Relaxed structures: Fm-3m Pt(111) on C2/m NiPS3(001)

8 cells of Pt(111) on 1 of NiPS3(001), with [10-1] along [100]; the film is strained by +4.2% and +4.2% in the plane and −4.8% along its normal. The learned potential PET-MAD placed the film on the substrate, for up to three pairs of terminations. DFT then relaxed up to 6 Å on each side of the interface, with the rest of the substrate held and the rest of the film rigid, and the same atoms of each slab alone.

The interface (Ni16P16Pt48S48), relaxed in r2SCAN+rVV10:
128
Lattice="5.8008 0 0 0 10.0412 0 0 0 50.4" pbc="T T F"
S 2.509 0.794 7.662
S 5.338 2.51 7.654
S 2.509 4.227 7.662
S 5.409 5.814 7.662
S 2.437 7.531 7.654
S 5.409 9.248 7.662
P 1.52 2.51 8.104
P 4.42 7.531 8.104
Ni 4.413 0.839 9.184
Ni 4.413 4.181 9.184
Ni 1.512 5.86 9.184
Ni 1.512 9.202 9.184
P 1.505 2.51 10.263
P 4.405 7.531 10.263
S 0.516 0.794 10.705
S 3.488 2.51 10.713
S 0.516 4.227 10.705
S 3.416 5.814 10.705
S 0.587 7.531 10.713
S 3.416 9.248 10.705
S 4.422 0.794 13.991
S 1.45 2.51 13.983
S 4.422 4.227 13.991
S 1.521 5.814 13.991
S 4.35 7.531 13.983
S 1.521 9.248 13.991
P 3.433 2.51 14.434
P 0.532 7.531 14.434
Ni 0.525 0.839 15.513
Ni 0.525 4.181 15.513
Ni 3.425 5.86 15.513
Ni 3.425 9.202 15.513
P 3.418 2.51 16.592
P 0.517 7.531 16.592
S 2.429 0.794 17.035
S 5.401 2.51 17.043
S 2.429 4.227 17.035
S 5.329 5.814 17.035
S 2.5 7.531 17.043
S 5.329 9.248 17.035
S 0.534 0.794 20.321
S 3.363 2.51 20.313
S 0.534 4.227 20.321
S 3.434 5.814 20.321
S 0.462 7.531 20.313
S 3.434 9.248 20.321
P 5.345 2.51 20.763
P 2.445 7.531 20.763
Ni 2.438 0.839 21.843
Ni 2.438 4.181 21.843
Ni 5.338 5.86 21.843
Ni 5.338 9.202 21.843
P 5.331 2.51 22.922
P 2.43 7.531 22.922
S 4.342 0.794 23.364
S 1.513 2.51 23.372
S 4.342 4.227 23.364
S 1.441 5.814 23.364
S 4.413 7.531 23.372
S 1.441 9.248 23.364
S 2.425 0.835 26.714
S 5.314 2.517 26.714
S 2.423 4.196 26.714
S 5.324 5.857 26.714
S 2.412 7.537 26.713
S 5.324 9.217 26.714
P 1.454 2.515 27.354
P 4.353 7.537 27.354
Ni 4.351 0.837 28.122
Ni 4.35 4.196 28.12
Ni 1.449 5.858 28.122
Ni 1.45 9.216 28.12
S 0.362 0.626 29.602
S 3.636 2.52 29.601
S 0.355 4.404 29.603
S 3.262 5.647 29.602
S 0.735 7.541 29.601
S 3.256 9.425 29.603
P 1.45 2.517 29.695
P 4.35 7.537 29.695
Pt 0.059 0.133 31.834
Pt 4.208 2.51 31.83
Pt 0.079 4.912 31.834
Pt 2.96 5.154 31.834
Pt 1.307 7.53 31.83
Pt 2.979 9.933 31.834
Pt 1.452 2.515 31.959
Pt 4.352 7.536 31.959
Pt 1.508 0.804 34.101
Pt 4.349 0.834 34.061
Pt 5.744 3.307 34.096
Pt 2.895 3.412 34.101
Pt 4.409 5.825 34.1
Pt 1.449 5.854 34.061
Pt 2.843 8.327 34.096
Pt 5.795 8.432 34.101
Pt 0.002 1.659 36.244
Pt 2.911 1.685 36.244
Pt 1.432 4.188 36.246
Pt 0.011 6.706 36.244
Pt 2.903 6.679 36.244
Pt 4.332 9.208 36.246
Pt 4.35 4.183 36.274
Pt 1.45 9.204 36.274
Pt 2.899 0.007 38.384
Pt 5.8 0.007 38.384
Pt 1.449 2.517 38.384
Pt 4.35 2.517 38.384
Pt 2.899 5.028 38.384
Pt 5.8 5.028 38.384
Pt 1.449 7.538 38.384
Pt 4.35 7.538 38.384
Pt 1.451 0.844 40.523
Pt 4.352 0.844 40.523
Pt 0.001 3.354 40.523
Pt 2.901 3.354 40.523
Pt 1.451 5.865 40.523
Pt 4.352 5.865 40.523
Pt 0.001 8.375 40.523
Pt 2.901 8.375 40.523
Pt 0.005 1.681 42.695
Pt 2.906 1.681 42.695
Pt 1.455 4.192 42.695
Pt 4.356 4.192 42.695
Pt 0.005 6.702 42.695
Pt 2.906 6.702 42.695
Pt 1.455 9.212 42.695
Pt 4.356 9.212 42.695

The strained slab of Fm-3m Pt(111) alone (Pt48), relaxed in r2SCAN+rVV10:
48
Lattice="5.8008 0 0 0 10.0412 0 0 0 24" pbc="T T F"
Pt 0.004 0.005 6.641
Pt 2.905 0.002 6.641
Pt 1.457 2.51 6.641
Pt 4.356 2.51 6.641
Pt 0.007 5.023 6.642
Pt 2.907 5.02 6.642
Pt 1.456 7.537 6.641
Pt 4.354 7.536 6.641
Pt 1.453 0.835 8.818
Pt 4.353 0.836 8.818
Pt 0.004 3.347 8.816
Pt 2.904 3.347 8.817
Pt 1.455 5.858 8.816
Pt 4.355 5.858 8.816
Pt 0.003 8.368 8.817
Pt 2.904 8.367 8.818
Pt 0.001 1.678 10.943
Pt 2.902 1.678 10.943
Pt 1.452 4.189 10.943
Pt 4.353 4.188 10.943
Pt 0.003 6.698 10.943
Pt 2.903 6.697 10.943
Pt 1.452 9.208 10.944
Pt 4.353 9.208 10.944
Pt 0.002 0.003 13.074
Pt 2.902 0.003 13.074
Pt 1.452 2.513 13.074
Pt 4.352 2.513 13.074
Pt 0.002 5.023 13.074
Pt 2.902 5.023 13.074
Pt 1.452 7.533 13.074
Pt 4.352 7.533 13.074
Pt 1.454 0.84 15.212
Pt 4.354 0.84 15.212
Pt 0.004 3.35 15.212
Pt 2.904 3.35 15.212
Pt 1.454 5.86 15.212
Pt 4.354 5.86 15.212
Pt 0.004 8.37 15.212
Pt 2.904 8.37 15.212
Pt 0.008 1.677 17.384
Pt 2.908 1.677 17.384
Pt 1.458 4.187 17.384
Pt 4.359 4.187 17.384
Pt 0.008 6.698 17.384
Pt 2.908 6.698 17.384
Pt 1.458 9.208 17.384
Pt 4.359 9.208 17.384
